Relaxed structures from a DFT study of Cr on Ga's site at the As core of the 30° Shockley partial in GaAs (F-43m)

They can include metastable forms and reference structures, such as a clean host or a free molecule. Learned potentials proposed many of the starting structures, and made any amorphous part.

The defect in the dipole's cell (As288CrGa287, charge -2, net moment 3 μB), relaxed in r2SCAN:
576
Lattice="21.4436 -19.6645 0.9696 20.3312 19.6645 -0.8532 0 0 16.0337" pbc="T T T"
As 12.49 9.397 -0.377
Ga 28.723 10.228 -0.275
As 17.177 6.109 -0.203
As 24.148 6.123 -0.155
Ga 19.497 6.927 -0.162
Ga 26.454 6.94 -0.203
As 19.482 9.384 -0.168
As 26.426 9.389 -0.202
Ga 14.823 10.207 -0.244
Ga 21.799 10.203 -0.156
As 14.853 12.67 -0.211
As 21.805 12.658 -0.115
Ga 17.184 13.483 -0.131
Ga 24.118 13.48 -0.137
As 24.14 15.932 -0.054
As 17.247 15.94 -0.041
Ga 19.578 16.775 -0.008
As 12.907 -0.586 0.073
Ga 26.86 -2.856 0.229
Ga 13.019 -2.98 0.335
As 31.643 -3.583 0.39
Ga 10.728 -6.294 0.487
Ga 31.624 -6.066 0.487
As 10.758 -3.894 0.509
As 8.392 -7.008 0.616
Ga 6.108 -2.895 0.753
Ga 34 -2.806 0.861
As 6.112 -0.429 0.944
Ga 3.883 0.44 1.005
As 41.202 -0.426 1.115
Ga 38.921 0.411 1.169
As 4.212 2.885 1.214
As 34.162 -0.364 1.283
Ga 6.583 3.679 1.275
As 6.635 6.141 1.368
Ga 34.488 3.749 1.511
As 34.527 6.19 1.544
Ga 8.986 6.92 1.529
As 11.411 2.764 1.617
Ga 11.327 10.248 1.601
As 32.187 2.998 1.677
As 13.678 6.107 1.693
Ga 29.907 6.999 1.678
As 29.892 9.435 1.705
Ga 13.72 3.639 1.75
Ga 27.675 3.681 1.848
As 27.619 6.136 1.792
Ga 16.002 6.928 1.786
Ga 22.984 6.934 1.849
As 15.995 9.39 1.773
As 22.958 9.386 1.844
Ga 18.319 10.205 1.833
Ga 25.268 10.203 1.812
As 25.263 12.651 1.849
As 9.554 -0.644 1.9
As 18.417 2.847 1.88
As 25.379 2.857 1.904
Ga 20.727 3.664 1.902
As 20.672 6.118 1.851
As 18.338 12.663 1.875
Ga 20.658 13.484 1.9
As 23.221 -0.42 2.039
As 30.043 -0.405 1.951
Ga 11.781 0.334 2.017
Ga 18.568 0.397 2.038
Ga 25.518 0.405 2.002
As 20.706 15.939 1.987
Ga 23.023 16.774 1.976
As 16.281 -0.43 2.062
As 18.724 -16.789 2.214
Ga 21.038 -15.959 2.182
As 21.047 -3.688 2.184
Ga 16.418 -2.879 2.21
Ga 23.356 -2.871 2.184
As 21.106 -13.503 2.255
Ga 16.5 -12.67 2.317
Ga 23.428 -12.685 2.263
As 16.505 -10.223 2.341
As 23.451 -10.228 2.288
Ga 18.814 -9.408 2.292
Ga 25.777 -9.414 2.329
As 18.794 -6.957 2.274
As 25.769 -6.956 2.3
Ga 21.104 -6.14 2.254
As 14.149 -3.758 2.337
As 28.052 -3.676 2.277
Ga 30.373 -2.818 2.315
Ga 14.174 -6.192 2.367
Ga 28.094 -6.133 2.37
Ga 32.17 0.658 2.377
As 30.448 -10.262 2.467
Ga 11.881 -9.447 2.472
As 11.872 -7.016 2.5
As 32.792 -6.936 2.526
Ga 9.566 -3.034 2.458
Ga 7.237 -6.2 2.639
As 7.25 -3.764 2.703
Ga 35.134 -6.153 2.752
As 35.189 -3.694 2.843
Ga 7.477 0.394 2.835
Ga 37.545 -2.892 2.943
As 2.798 -0.425 3.002
Ga 0.526 0.419 3.051
As 37.784 -0.438 3.158
Ga 35.504 0.366 3.252
As 7.791 2.823 3.27
As 35.613 2.856 3.466
Ga 10.183 3.565 3.56
As 10.162 6.06 3.562
Ga 33.379 6.995 3.57
As 12.493 9.399 3.632
Ga 31.081 3.852 3.692
As 31.049 6.265 3.686
Ga 12.489 6.918 3.672
Ga 28.738 10.231 3.731
As 14.924 2.842 3.807
As 28.839 2.865 3.84
As 17.185 6.12 3.808
Ga 19.504 6.934 3.848
Ga 26.461 6.951 3.802
As 19.488 9.39 3.84
As 26.432 9.401 3.805
Ga 14.824 10.214 3.765
As 14.846 12.679 3.801
As 21.909 2.852 3.918
Ga 17.241 3.662 3.868
Ga 24.211 3.671 3.901
As 24.155 6.125 3.851
Ga 21.805 10.209 3.853
As 21.817 12.665 3.892
Ga 17.179 13.485 3.883
Ga 24.133 13.489 3.871
As 24.18 15.945 3.947
As 19.76 -0.42 4.045
As 26.63 -0.419 4.048
Ga 15.091 0.392 4.043
Ga 22.052 0.401 4.029
Ga 28.913 0.384 3.975
As 17.235 15.942 3.98
Ga 19.565 16.773 4.008
As 12.799 -0.452 4.128
As 22.177 -16.784 4.18
Ga 17.575 -15.965 4.237
Ga 24.511 -15.955 4.194
As 17.585 -3.695 4.216
As 24.533 -3.691 4.212
Ga 19.88 -2.871 4.179
Ga 26.849 -2.863 4.245
As 17.639 -13.506 4.305
As 24.584 -13.498 4.27
Ga 19.951 -12.686 4.268
Ga 26.921 -12.689 4.332
As 19.968 -10.23 4.294
As 26.951 -10.224 4.346
Ga 22.284 -9.412 4.288
As 22.269 -6.958 4.267
Ga 17.635 -6.145 4.28
Ga 24.588 -6.144 4.289
Ga 12.955 -2.898 4.301
Ga 15.355 -9.421 4.364
Ga 29.288 -9.41 4.446
As 15.338 -6.981 4.361
As 29.299 -6.933 4.398
As 31.659 -3.582 4.394
As 13.05 -10.238 4.452
Ga 10.695 -6.163 4.498
Ga 31.629 -6.067 4.491
As 10.665 -3.711 4.517
As 8.393 -6.992 4.624
Ga 6.17 -2.898 4.754
Ga 34.039 -2.845 4.854
As 6.361 -0.435 4.874
Ga 32.253 0.653 4.861
Ga 4.061 0.413 4.96
As 41.147 -0.426 5.152
Ga 38.863 0.412 5.216
As 4.245 2.873 5.209
As 34.374 -0.431 5.28
Ga 6.606 3.665 5.274
As 6.647 6.133 5.364
Ga 34.508 3.756 5.49
Ga 8.994 6.916 5.535
As 32.225 2.978 5.641
As 34.534 6.195 5.553
Ga 11.328 10.251 5.609
As 11.396 2.793 5.66
As 13.679 6.113 5.71
Ga 29.902 7.014 5.717
As 29.891 9.449 5.728
Ga 13.722 3.645 5.779
Ga 27.667 3.689 5.826
As 27.616 6.144 5.801
Ga 16.006 6.933 5.797
As 15.998 9.394 5.78
Ga 18.324 10.207 5.841
Ga 25.272 10.207 5.822
As 30.241 -0.348 5.945
As 18.433 2.854 5.895
As 25.372 2.859 5.912
Ga 20.741 3.668 5.914
As 20.679 6.123 5.859
Ga 22.99 6.938 5.855
As 22.962 9.39 5.853
As 18.346 12.664 5.88
As 25.267 12.655 5.862
Ga 20.667 13.488 5.905
As 16.303 -0.422 6.044
Ga 18.589 0.403 6.027
Ga 25.484 0.405 6.037
As 20.724 15.943 5.987
Ga 23.045 16.782 5.973
As 23.198 -0.422 6.058
Ga 11.608 0.367 6.116
As 18.712 -16.789 6.227
Ga 21.03 -15.959 6.195
As 21.046 -3.689 6.197
Ga 16.407 -2.873 6.204
Ga 23.353 -2.872 6.196
As 21.102 -13.502 6.265
Ga 16.506 -12.669 6.327
Ga 23.424 -12.679 6.273
As 23.452 -10.222 6.296
Ga 18.815 -9.407 6.304
Ga 25.779 -9.406 6.337
As 18.793 -6.957 6.288
As 25.777 -6.946 6.307
Ga 21.102 -6.14 6.265
As 14.117 -3.705 6.303
As 28.075 -3.655 6.28
Ga 30.401 -2.781 6.313
As 16.508 -10.223 6.36
Ga 14.163 -6.153 6.357
Ga 28.105 -6.117 6.372
As 30.451 -10.264 6.473
Ga 11.88 -9.431 6.461
As 11.868 -6.996 6.469
As 32.79 -6.934 6.536
Ga 9.543 -2.96 6.596
Ga 7.24 -6.19 6.655
As 7.245 -3.756 6.74
Ga 35.13 -6.15 6.772
As 35.175 -3.69 6.878
Ga 37.527 -2.88 6.963
As 2.874 -0.417 6.95
Ga 0.588 0.417 7.016
Ga 7.416 0.406 6.962
As 9.59 -0.593 7.056
As 37.7 -0.42 7.212
Ga 35.408 0.444 7.34
As 7.767 2.843 7.295
As 35.597 2.902 7.485
Ga 10.164 3.58 7.602
As 10.156 6.074 7.579
Ga 33.372 7.002 7.577
As 12.494 9.406 7.641
Ga 31.082 3.736 7.678
As 31.069 6.187 7.684
Ga 12.486 6.928 7.686
Ga 28.728 10.246 7.743
As 14.94 2.846 7.821
As 28.811 2.89 7.838
As 17.192 6.129 7.818
Ga 26.457 6.947 7.814
As 19.491 9.396 7.85
As 26.431 9.398 7.816
Ga 14.828 10.213 7.774
As 14.857 12.676 7.806
Ga 28.998 0.445 7.909
As 21.913 2.854 7.933
Ga 17.248 3.673 7.878
Ga 24.215 3.675 7.912
As 24.152 6.128 7.862
Ga 19.511 6.94 7.857
Ga 21.808 10.213 7.862
As 21.816 12.668 7.902
Ga 17.189 13.487 7.886
Ga 24.129 13.493 7.881
As 26.699 -0.406 8.026
Ga 15.166 0.394 8.042
Ga 22.037 0.401 8.045
As 17.254 15.943 7.975
As 24.166 15.946 7.961
Ga 19.588 16.776 8.009
As 12.904 -0.426 8.106
As 19.746 -0.417 8.056
As 22.192 -16.785 8.178
Ga 24.525 -15.96 8.189
As 17.567 -3.689 8.22
As 24.544 -3.683 8.218
Ga 19.867 -2.869 8.185
Ga 26.861 -2.855 8.246
Ga 17.578 -15.961 8.253
As 17.641 -13.505 8.317
As 24.589 -13.501 8.269
Ga 19.952 -12.684 8.279
Ga 26.926 -12.696 8.33
As 19.973 -10.228 8.303
As 26.953 -10.228 8.349
Ga 22.289 -9.409 8.298
As 22.276 -6.954 8.275
Ga 17.622 -6.139 8.288
Ga 24.595 -6.138 8.295
Ga 12.963 -2.879 8.31
Ga 15.339 -9.404 8.369
Ga 29.284 -9.402 8.446
As 15.315 -6.955 8.362
As 29.294 -6.929 8.404
As 31.643 -3.582 8.405
As 13.03 -10.215 8.463
Ga 10.733 -6.239 8.512
Ga 31.624 -6.065 8.501
As 10.724 -3.833 8.529
As 8.402 -6.988 8.635
Ga 6.139 -2.865 8.773
Ga 34 -2.807 8.877
As 6.229 -0.402 8.953
Ga 3.971 0.424 9.002
As 41.219 -0.425 9.132
Ga 38.933 0.41 9.186
As 4.224 2.881 9.223
As 34.16 -0.364 9.3
Ga 6.587 3.677 9.29
As 6.638 6.145 9.376
Ga 34.487 3.75 9.527
Ga 8.979 6.951 9.534
As 34.527 6.191 9.559
Ga 11.329 10.257 9.618
As 11.409 2.805 9.674
As 32.187 2.999 9.693
As 13.684 6.126 9.716
Ga 29.909 7.01 9.695
As 29.894 9.449 9.723
Ga 13.724 3.661 9.784
As 27.622 6.143 9.81
Ga 16.009 6.941 9.806
As 16.001 9.401 9.792
Ga 25.274 10.214 9.829
As 18.431 2.857 9.908
As 25.38 2.86 9.921
Ga 20.738 3.672 9.924
Ga 27.677 3.686 9.866
As 20.679 6.126 9.87
Ga 22.99 6.941 9.867
As 22.964 9.394 9.862
Ga 18.325 10.213 9.851
As 18.344 12.67 9.892
As 25.272 12.662 9.868
Ga 20.666 13.491 9.916
As 9.548 -0.585 9.987
As 30.042 -0.405 9.967
Ga 18.593 0.407 10.05
Ga 25.519 0.407 10.019
As 20.72 15.946 10.004
Ga 23.041 16.782 9.991
As 16.316 -0.419 10.068
As 23.222 -0.418 10.054
Ga 11.753 0.378 10.12
As 18.729 -16.791 10.231
Ga 21.043 -15.961 10.198
As 21.047 -3.686 10.199
Ga 16.403 -2.868 10.22
Ga 23.356 -2.869 10.2
As 21.109 -13.505 10.271
Ga 16.5 -12.669 10.333
Ga 23.432 -12.686 10.278
As 23.454 -10.228 10.304
Ga 18.815 -9.406 10.308
Ga 25.779 -9.414 10.343
As 18.794 -6.955 10.288
As 25.77 -6.956 10.316
Ga 21.104 -6.138 10.269
As 14.107 -3.681 10.328
As 28.053 -3.676 10.293
Ga 30.373 -2.818 10.332
As 16.506 -10.221 10.356
Ga 14.155 -6.13 10.374
Ga 28.095 -6.132 10.384
Ga 32.168 0.658 10.394
As 30.445 -10.239 10.475
Ga 11.877 -9.412 10.496
As 11.861 -6.971 10.532
As 32.794 -6.929 10.542
Ga 9.565 -2.934 10.518
Ga 7.245 -6.177 10.658
As 7.265 -3.742 10.729
Ga 35.136 -6.149 10.769
As 35.191 -3.691 10.859
Ga 7.556 0.41 10.942
Ga 37.548 -2.891 10.958
As 2.848 -0.418 11.006
Ga 0.563 0.417 11.06
As 37.786 -0.437 11.171
Ga 35.505 0.366 11.265
As 7.78 2.859 11.293
As 35.615 2.855 11.48
Ga 10.149 3.651 11.579
As 10.148 6.123 11.562
Ga 33.379 6.998 11.582
Ga 31.082 3.853 11.708
As 31.05 6.267 11.701
Ga 12.486 6.934 11.692
As 12.495 9.412 11.65
Ga 28.743 10.246 11.75
As 14.928 2.849 11.826
As 17.188 6.128 11.827
Ga 26.464 6.958 11.82
As 26.438 9.41 11.823
Ga 14.825 10.22 11.784
As 14.849 12.684 11.818
As 21.913 2.855 11.939
As 28.839 2.866 11.857
Ga 17.238 3.672 11.89
Ga 24.214 3.674 11.92
As 24.159 6.129 11.869
Ga 19.506 6.94 11.867
As 19.49 9.395 11.857
Ga 21.807 10.214 11.87
As 21.82 12.67 11.91
Ga 17.181 13.488 11.899
Ga 24.135 13.495 11.889
Ga 15.125 0.397 12.039
Ga 22.056 0.402 12.048
Ga 28.912 0.384 11.992
As 17.237 15.944 11.995
As 24.184 15.951 11.971
Ga 19.568 16.775 12.021
As 19.766 -0.417 12.063
As 26.629 -0.419 12.066
As 22.185 -16.784 12.194
Ga 24.518 -15.957 12.203
As 17.579 -3.692 12.223
As 24.533 -3.691 12.228
Ga 19.876 -2.869 12.191
As 12.845 -0.354 12.204
Ga 17.578 -15.965 12.252
As 17.642 -13.507 12.319
As 24.588 -13.499 12.284
Ga 19.953 -12.686 12.283
Ga 26.924 -12.688 12.343
As 19.97 -10.229 12.309
Ga 22.286 -9.412 12.304
As 22.27 -6.957 12.282
Ga 17.633 -6.14 12.292
Ga 24.589 -6.144 12.305
Ga 26.849 -2.864 12.262
Ga 12.957 -2.802 12.332
As 26.952 -10.223 12.361
Ga 15.352 -9.407 12.369
As 15.331 -6.964 12.355
As 29.299 -6.929 12.415
As 31.659 -3.58 12.411
As 13.05 -10.233 12.462
Ga 29.287 -9.404 12.463
Ga 10.693 -6.1 12.543
Ga 31.63 -6.064 12.509
As 8.402 -6.973 12.644
As 10.663 -3.631 12.583
Ga 6.175 -2.889 12.777
Ga 34.04 -2.844 12.87
As 6.363 -0.428 12.935
Ga 32.253 0.653 12.877
Ga 4.065 0.417 13.001
As 41.156 -0.424 13.154
Ga 38.869 0.413 13.225
As 4.238 2.878 13.228
As 34.374 -0.43 13.294
Ga 6.592 3.682 13.29
As 6.644 6.145 13.384
Ga 34.509 3.754 13.503
As 11.29 2.747 13.582
As 34.536 6.193 13.563
Ga 8.989 6.933 13.555
Ga 11.327 10.255 13.628
As 32.226 2.978 13.656
As 13.658 6.084 13.721
Ga 29.902 7.012 13.732
As 29.892 9.446 13.742
Ga 13.628 3.597 13.766
Ga 27.667 3.688 13.843
As 27.616 6.143 13.818
Ga 15.986 6.916 13.813
As 15.99 9.382 13.797
Ga 25.273 10.21 13.838
As 18.43 2.85 13.911
As 25.373 2.858 13.93
Ga 20.736 3.667 13.932
As 20.678 6.122 13.876
Ga 22.989 6.938 13.872
As 22.963 9.391 13.869
Ga 18.316 10.2 13.858
As 18.34 12.659 13.897
As 25.269 12.659 13.88
Ga 20.661 13.484 13.921
As 30.241 -0.348 13.962
Ga 18.591 0.399 14.049
As 20.715 15.94 14.004
Ga 23.033 16.781 13.99
As 16.313 -0.429 14.056
As 23.196 -0.423 14.079
Ga 25.482 0.404 14.055
As 18.714 -16.788 14.242
Ga 21.033 -15.959 14.209
As 21.043 -3.688 14.211
Ga 16.41 -2.878 14.219
Ga 23.351 -2.873 14.212
Cr 11.55 0.331 14.226
As 21.104 -13.502 14.28
Ga 16.506 -12.667 14.337
Ga 23.427 -12.68 14.287
As 23.453 -10.222 14.312
Ga 18.816 -9.405 14.318
As 18.792 -6.955 14.3
As 25.778 -6.947 14.325
Ga 21.101 -6.14 14.28
As 14.124 -3.716 14.305
As 28.075 -3.656 14.298
Ga 30.401 -2.782 14.33
As 16.508 -10.22 14.365
Ga 25.781 -9.408 14.355
Ga 14.17 -6.157 14.363
Ga 28.105 -6.119 14.392
As 30.448 -10.252 14.494
Ga 11.881 -9.438 14.472
As 11.875 -7.005 14.477
As 32.79 -6.931 14.554
Ga 7.244 -6.185 14.671
Ga 9.545 -2.907 14.702
Ga 35.13 -6.148 14.789
As 7.252 -3.746 14.767
As 35.175 -3.688 14.895
Ga 37.526 -2.879 14.978
As 2.845 -0.417 14.97
Ga 0.566 0.419 15.031
Ga 7.331 0.405 15.056
As 37.702 -0.418 15.223
As 7.733 2.843 15.312
As 9.518 -0.53 15.434
Ga 35.409 0.445 15.353
As 35.597 2.903 15.501
Ga 10.148 3.561 15.552
As 10.147 6.062 15.593
Ga 33.374 6.991 15.589
Ga 31.083 3.732 15.694
As 31.069 6.183 15.699
Ga 12.476 6.915 15.695
As 14.898 2.806 15.81
Ga 28.998 0.443 15.926
As 21.91 2.85 15.949
As 28.811 2.888 15.855
Ga 17.212 3.647 15.883
Ga 24.212 3.671 15.929
As 26.699 -0.408 16.043
Ga 15.128 0.349 16.044
As 19.739 -0.421 16.082
Ga 22.031 0.397 16.067
As 22.186 -16.784 16.198
Ga 24.518 -15.956 16.207
As 17.571 -3.693 16.236
As 24.542 -3.684 16.234
Ga 19.869 -2.871 16.203
Ga 17.577 -15.959 16.268
As 17.639 -13.502 16.33
As 24.587 -13.499 16.288
Ga 19.952 -12.683 16.294
As 19.971 -10.228 16.318
Ga 22.288 -9.41 16.314
As 22.274 -6.955 16.291
Ga 17.625 -6.143 16.305
Ga 24.594 -6.139 16.312
Ga 26.925 -12.694 16.351
As 26.952 -10.228 16.371
Ga 15.344 -9.415 16.379
As 15.322 -6.969 16.369
As 29.294 -6.932 16.426
As 13.035 -10.229 16.471
Ga 29.285 -9.407 16.472
